Relaxed structures: Pnma Sr2Si(100) on P63mc ZnO(10-10)

1 cell of Sr2Si(100) on 3 of ZnO(10-10), with [010] along [0001]; the film is strained by +1.6% and +1.4% in the plane and −1.1% along its normal. The learned potential PET-MAD placed the film on the substrate, for up to three pairs of terminations. DFT then relaxed up to 6 Å on each side of the interface, with the rest of the substrate held and the rest of the film rigid, and the same atoms of each slab alone.

The interface (48 O, 12 Si, 24 Sr and 48 Zn atoms), relaxed in r2SCAN+rVV10:
132
Lattice="0 5.2019 0 -9.6961 0 0 0 0 60.48" pbc="T T F"
O -8.083 3.217 7.573
O -4.851 3.217 7.573
O -1.619 3.217 7.573
Zn -8.087 5.027 7.896
Zn -4.855 5.027 7.896
Zn -1.623 5.027 7.896
Zn -6.467 2.608 8.374
Zn -3.235 2.608 8.374
Zn -0.003 2.608 8.374
O -6.471 0.644 8.501
O -3.239 0.644 8.501
O -0.007 0.644 8.501
O -6.465 3.235 10.331
O -3.233 3.235 10.331
O -0.001 3.235 10.331
Zn -6.465 5.194 10.403
Zn -3.233 5.194 10.403
Zn -0.001 5.194 10.403
Zn -8.081 2.624 11.248
Zn -4.849 2.624 11.248
Zn -1.617 2.624 11.248
O -8.081 0.644 11.28
O -4.849 0.644 11.28
O -1.617 0.644 11.28
Zn -8.08 0.002 13.134
Zn -4.848 0.002 13.134
Zn -1.616 0.002 13.134
O -8.08 3.228 13.134
O -4.848 3.228 13.134
O -1.616 3.228 13.134
O -6.464 0.627 14.067
O -3.232 0.627 14.067
O 0 0.627 14.067
Zn -6.464 2.603 14.067
Zn -3.232 2.603 14.067
Zn 0 2.603 14.067
Zn -6.464 0.002 15.933
Zn -3.232 0.002 15.933
Zn 0 0.002 15.933
O -6.464 3.228 15.933
O -3.232 3.228 15.933
O 0 3.228 15.933
O -8.08 0.627 16.866
O -4.848 0.627 16.866
O -1.616 0.627 16.866
Zn -8.08 2.603 16.866
Zn -4.848 2.603 16.866
Zn -1.616 2.603 16.866
Zn -8.08 0.002 18.732
Zn -4.848 0.002 18.732
Zn -1.616 0.002 18.732
O -8.08 3.228 18.732
O -4.848 3.228 18.732
O -1.616 3.228 18.732
O -6.464 0.627 19.665
O -3.232 0.627 19.665
O 0 0.627 19.665
Zn -6.464 2.603 19.665
Zn -3.232 2.603 19.665
Zn 0 2.603 19.665
Zn -6.464 0.002 21.531
Zn -3.232 0.002 21.531
Zn 0 0.002 21.531
O -6.464 3.228 21.531
O -3.232 3.228 21.531
O 0 3.228 21.531
O -8.08 0.627 22.464
O -4.848 0.627 22.464
O -1.616 0.627 22.464
Zn -8.08 2.603 22.464
Zn -4.848 2.603 22.464
Zn -1.616 2.603 22.464
O -8.07 3.218 24.342
Zn -8.062 5.181 24.272
Zn -4.83 5.19 24.326
Zn -1.651 5.196 24.325
O -4.875 3.208 24.359
O -1.599 3.214 24.358
O -9.681 0.637 25.159
O -6.472 0.616 25.22
Zn -3.236 2.562 25.208
O -3.242 0.593 25.311
Zn -9.66 2.6 25.288
Zn -6.496 2.584 25.311
Zn -9.562 5.151 26.937
Zn -6.569 5.128 27.019
O -3.237 3.177 27.132
O -9.602 3.186 27.212
O -6.54 3.155 27.238
Zn -3.243 5.16 27.244
Zn -4.86 2.426 27.816
Zn -1.587 2.454 27.788
O -1.511 0.558 27.898
O -4.95 0.537 27.999
O -8.084 0.498 28.14
Zn -8.071 2.508 28.511
Sr -0.235 5.181 29.821
Sr -6.158 0.033 30.024
Si -8.192 2.642 31.03
Si -3.303 5.118 31.557
Sr -1.688 2.556 32.078
Sr -5.387 2.626 32.935
Sr -8.751 5.194 33.434
Sr -3.003 5.189 34.623
Si -1.232 2.596 35.309
Si -6.079 5.194 35.331
Sr -7.811 2.58 36.096
Sr -3.909 2.583 37.179
Sr -0.499 5.177 37.465
Sr -6.292 5.18 38.545
Si -8.018 2.561 39.309
Si -3.171 5.168 39.333
Sr -1.442 2.582 40.096
Sr -5.345 2.576 41.176
Sr -8.756 5.183 41.463
Sr -2.961 5.182 42.546
Si -1.232 2.596 43.31
Si -6.079 5.194 43.332
Sr -7.811 2.58 44.097
Sr -3.909 2.583 45.18
Sr -0.499 5.177 45.466
Sr -6.292 5.18 46.546
Si -8.018 2.561 47.31
Si -3.171 5.168 47.334
Sr -1.446 2.568 48.041
Sr -5.345 2.572 49.207
Sr -8.743 5.165 49.522
Sr -2.789 5.173 50.526
Si -1.267 2.573 51.191
Si -5.976 5.17 51.563
Sr -8.097 2.569 52.282
Sr -4.13 2.567 52.842

The strained slab of Pnma Sr2Si(100) alone (12 Si and 24 Sr atoms), relaxed in r2SCAN+rVV10:
36
Lattice="0 5.2019 0 -9.6961 0 0 0 0 38.4" pbc="T T F"
Sr -0.3 0.089 7.67
Sr -6.034 0.084 8.175
Si -8.156 2.687 8.939
Si -3.16 0.089 9.34
Sr -1.637 2.689 9.977
Sr -5.387 2.686 10.945
Sr -8.784 0.082 11.323
Sr -3 0.089 12.467
Si -6.102 0.092 13.208
Si -1.256 2.695 13.187
Sr -7.835 2.679 13.974
Sr -3.932 2.682 15.057
Sr -0.523 0.074 15.343
Sr -6.315 0.077 16.423
Si -3.195 0.065 17.211
Si -8.041 2.66 17.186
Sr -1.465 2.681 17.974
Sr -5.368 2.675 19.054
Sr -8.78 0.08 19.341
Sr -2.985 0.079 20.424
Si -6.102 0.092 21.21
Si -1.256 2.695 21.188
Sr -7.835 2.679 21.975
Sr -3.932 2.682 23.058
Sr -0.523 0.074 23.344
Sr -6.315 0.077 24.424
Si -3.195 0.065 25.212
Si -8.041 2.66 25.188
Sr -1.47 2.667 25.919
Sr -5.369 2.671 27.084
Sr -8.767 0.062 27.4
Sr -2.813 0.07 28.404
Si -1.291 2.672 29.069
Si -6 0.067 29.441
Sr -8.12 2.668 30.16
Sr -4.153 2.666 30.72
